Relaxed surfaces of PbSi2O6 (P-31m)

Miller indices refer to the conventional cell with roughly a = 4.7 Å, c = 4.5 Å. A slab's termination, or an adsorbate's site, needn't be the most stable one. Unless it was free, the lattice is the bulk crystal's, which may come from another functional.

A (10-11) slab (24 O, 4 Pb and 8 Si atoms), relaxed in r2SCAN+rVV10:
36
Lattice="4.7052 0 0 2.3526 6.0891 0 0 0 25.5654" pbc="T T F"
O 3.791 5.411 7.208
O 5.307 1.753 7.324
Si 0.177 0.193 7.867
O 6.221 4.718 7.855
Pb 2.259 2.688 8.243
O 3.297 0.728 8.344
Si 4.727 5.259 8.606
O 4.102 3.642 9.056
O 0.949 0.063 9.365
O 1.47 2.646 10.244
O 5.35 5.08 10.297
Si 4.704 3.489 10.727
O 3.822 1.963 10.989
Pb 7.042 6.066 11.298
O 3.243 4.096 11.507
Si 2.357 2.577 11.766
O 1.757 0.953 12.146
O 5.588 3.43 12.279
O 6.175 6.021 13.287
O 2.948 2.409 13.419
Si 2.348 0.785 13.799
O 3.815 5.355 14.058
Pb 4.721 3.385 14.268
O 0.883 1.399 14.576
Si 2.354 5.963 14.838
O 3.235 0.716 15.322
O 1.708 4.371 15.268
O 3.757 3.299 16.2
O 2.956 5.809 16.51
Si 2.331 4.192 16.96
O 1.408 2.634 17.222
Pb 2.446 0.675 17.322
Si 4.528 3.169 17.699
O 5.542 4.733 17.71
O 4.103 1.61 18.241
O 3.267 4.041 18.357

A (11-22) slab (42 O, 7 Pb and 14 Si atoms), relaxed in r2SCAN+rVV10:
63
Lattice="6.5278 0 0 0 8.1497 0 0 0 24.7704" pbc="T T F"
O 5.754 0 7.046
O 5.394 2.438 7.406
O 5.394 5.712 7.406
O 1.257 0 7.511
Pb 3.514 0 7.483
O 1.425 2.484 7.492
O 1.425 5.666 7.492
Si 0.176 1.42 7.676
Si 0.176 6.729 7.676
O 3.851 4.075 8.753
O 3.657 1.527 9.026
Pb 1.689 4.075 8.961
O 3.657 6.623 9.026
Si 4.942 2.725 9.069
Si 4.942 5.425 9.069
O 6.273 1.453 9.304
O 6.273 6.696 9.304
O 6.047 4.075 9.35
O 2.143 0 10.439
O 1.953 2.581 10.644
O 1.953 5.569 10.644
Si 3.238 1.38 10.726
Si 3.238 6.77 10.726
O 4.558 2.574 10.812
O 4.558 5.576 10.812
Pb 6.506 0 10.875
O 4.333 0 11.034
O 0.463 4.075 12.098
O 0.27 1.542 12.328
O 0.27 6.608 12.328
O 2.866 1.542 12.443
Si 1.568 2.741 12.385
Pb 4.832 4.075 12.385
Si 1.568 5.408 12.385
O 2.866 6.608 12.443
O 2.674 4.075 12.673
O 5.331 0 13.736
Pb 3.158 0 13.895
Si 6.426 1.38 14.044
O 5.106 2.574 13.959
O 5.106 5.576 13.959
Si 6.426 6.77 14.044
O 1.184 2.581 14.126
O 1.184 5.569 14.126
O 0.993 0 14.331
O 3.617 4.075 15.42
O 3.391 1.453 15.466
O 3.391 6.696 15.466
O 6.007 1.527 15.745
Si 4.722 2.725 15.702
Si 4.722 5.425 15.702
O 6.007 6.623 15.745
Pb 1.447 4.075 15.809
O 5.813 4.075 16.018
Si 2.961 1.42 17.094
Si 2.961 6.729 17.094
O 1.879 0 17.259
Pb 6.15 0 17.287
O 1.712 2.484 17.278
O 1.712 5.666 17.278
O 4.27 2.438 17.364
O 4.27 5.712 17.364
O 3.91 0 17.724

A (10-12) slab (36 O, 6 Pb and 12 Si atoms), relaxed in r2SCAN+rVV10:
54
Lattice="4.7052 0 0 0 9.3215 0 0 0 25.9998" pbc="T T F"
O 1.912 8.071 7.094
O 2.774 1.634 7.194
Si 2.083 0.222 7.777
O 3.774 6.367 7.841
Pb 2.305 3.468 8.194
O 1.424 5.432 8.191
O 0.687 0.81 8.337
Si 2.396 7.076 8.466
O 2.943 8.779 9.015
O 4.144 4.077 9.079
Si 4.649 5.828 9.188
O 0.901 7.285 9.422
O 1.448 2.822 10.001
O 3.196 6.408 10.034
Pb 0.018 9.273 10.09
O 3.791 1.954 10.463
Si 4.679 3.454 10.72
O 0.578 5.106 10.738
O 1.74 0.648 11.235
Si 2.349 2.292 11.427
O 3.213 3.825 11.604
Pb 2.328 5.793 11.904
O 3.825 8.626 11.916
O 0.858 2.91 12.17
O 1.463 7.741 12.356
Si 2.348 9.251 12.689
O 2.951 1.58 12.914
O 4.107 6.376 13.086
Si 0.005 8.026 13.311
O 0.889 0.214 13.644
O 1.495 5.046 13.83
Pb 0.025 2.162 14.096
O 3.232 8.651 14.084
O 3.845 4.13 14.395
Si 0.003 5.663 14.572
O 0.613 7.307 14.765
O 1.775 2.849 15.262
Si 2.379 4.501 15.28
O 3.267 6.001 15.537
Pb 2.335 8.004 15.91
O 3.862 1.547 15.966
O 0.904 5.133 15.999
O 1.452 0.67 16.578
Si 2.409 2.127 16.812
O 2.914 3.879 16.921
O 4.115 8.498 16.985
Si 4.662 0.879 17.534
O 1.666 7.145 17.663
O 0.928 2.523 17.809
Pb 0.047 4.487 17.806
O 3.284 1.588 18.159
Si 0.269 7.733 18.223
O 4.284 6.322 18.806
O 0.441 9.205 18.906

A (2-1-12) slab (42 O, 7 Pb and 14 Si atoms), relaxed in r2SCAN+rVV10:
63
Lattice="6.5278 0 0 0 8.1497 0 0 0 26.4247" pbc="T T F"
O 6.491 0 7.276
O 1.795 1.614 7.986
O 1.795 6.535 7.986
Pb 3.216 0 8.313
Si 0.196 1.234 8.393
Si 0.196 6.916 8.393
O 4.947 1.522 8.538
O 4.947 6.627 8.538
O 4.551 4.075 8.806
O 0.13 2.64 9.436
O 0.13 5.509 9.436
O 0.389 0 9.583
Si 4.881 2.772 9.812
Si 4.881 5.377 9.812
Pb 1.669 4.075 9.986
O 3.161 2.533 10.235
O 3.161 5.617 10.235
O 3.008 0 10.468
O 5.177 4.075 11.028
O 4.973 1.547 11.162
O 4.973 6.603 11.162
Si 3.25 1.365 11.545
Si 3.25 6.784 11.545
Pb 6.444 0 11.666
O 1.508 1.513 11.905
O 1.508 6.637 11.905
O 1.311 4.075 12.112
O 3.549 0 12.649
O 3.296 2.541 12.862
O 3.296 5.609 12.862
Si 1.568 2.702 13.212
Pb 4.832 4.075 13.212
Si 1.568 5.448 13.212
O 6.368 2.541 13.562
O 6.368 5.609 13.562
O 6.115 0 13.776
O 1.825 4.075 14.313
O 1.629 1.513 14.519
O 1.629 6.637 14.519
Pb 3.22 0 14.759
Si 6.414 1.365 14.879
Si 6.414 6.784 14.879
O 4.692 1.547 15.262
O 4.692 6.603 15.262
O 4.487 4.075 15.397
O 0.128 0 15.957
O 6.503 2.533 16.19
O 6.503 5.617 16.19
Pb 1.467 4.075 16.438
Si 4.783 2.772 16.613
Si 4.783 5.377 16.613
O 2.747 0 16.842
O 3.006 2.64 16.989
O 3.006 5.509 16.989
O 5.113 4.075 17.619
O 4.717 1.522 17.886
O 4.717 6.627 17.886
Si 2.94 1.234 18.032
Si 2.94 6.916 18.032
Pb 6.448 0 18.112
O 1.342 1.614 18.438
O 1.342 6.535 18.438
O 3.173 0 19.149

A (10-11) slab (36 O, 6 Pb and 12 Si atoms), relaxed in r2SCAN+rVV10 with the first 18 atoms held:
54
Lattice="4.7052 0 0 2.3526 6.0891 0 0 0 31.6212" pbc="T T F"
O 6.18 6.034 13.266
O 2.949 2.399 13.429
Si 2.353 0.772 13.792
O 3.827 5.343 14.034
Pb 4.705 3.362 14.297
O 0.878 1.382 14.559
Si 2.353 5.952 14.801
O 1.756 4.325 15.164
O 3.231 0.69 15.327
O 3.827 3.308 16.294
O 2.949 5.762 16.457
Si 2.353 4.134 16.82
O 1.475 2.616 17.062
Pb 2.353 0.635 17.325
O 5.583 4.744 17.587
Si 4.705 3.225 17.829
O 4.109 1.598 18.192
O 3.231 4.052 18.355
O 3.796 5.408 7.207
O 5.313 1.752 7.323
Si 0.182 0.192 7.862
O 6.226 4.716 7.857
Pb 2.262 2.685 8.249
O 3.303 0.726 8.343
Si 4.731 5.257 8.605
O 4.104 3.644 9.061
O 0.956 0.066 9.36
O 1.469 2.648 10.247
O 5.351 5.081 10.3
Si 4.704 3.491 10.737
O 3.82 1.967 10.993
Pb 7.048 6.073 11.284
O 3.239 4.099 11.511
Si 2.353 2.582 11.771
O 1.76 0.954 12.142
O 5.583 3.425 12.29
O 1.475 0.572 19.332
O 5.298 3.043 19.48
Si 4.705 1.416 19.85
O 6.171 5.988 20.111
Pb 2.363 4.014 20.338
O 3.238 2.031 20.629
Si 2.353 0.507 20.884
O 4.059 5.005 21.321
O 0.884 1.35 21.374
O 6.102 3.932 22.261
O 2.954 0.354 22.561
Si 4.679 4.83 23.017
O 3.755 3.272 23.278
Pb 4.795 1.313 23.373
Si 2.171 3.806 23.759
O 3.185 5.371 23.765
O 1.745 2.246 24.299
O 5.614 4.679 24.415
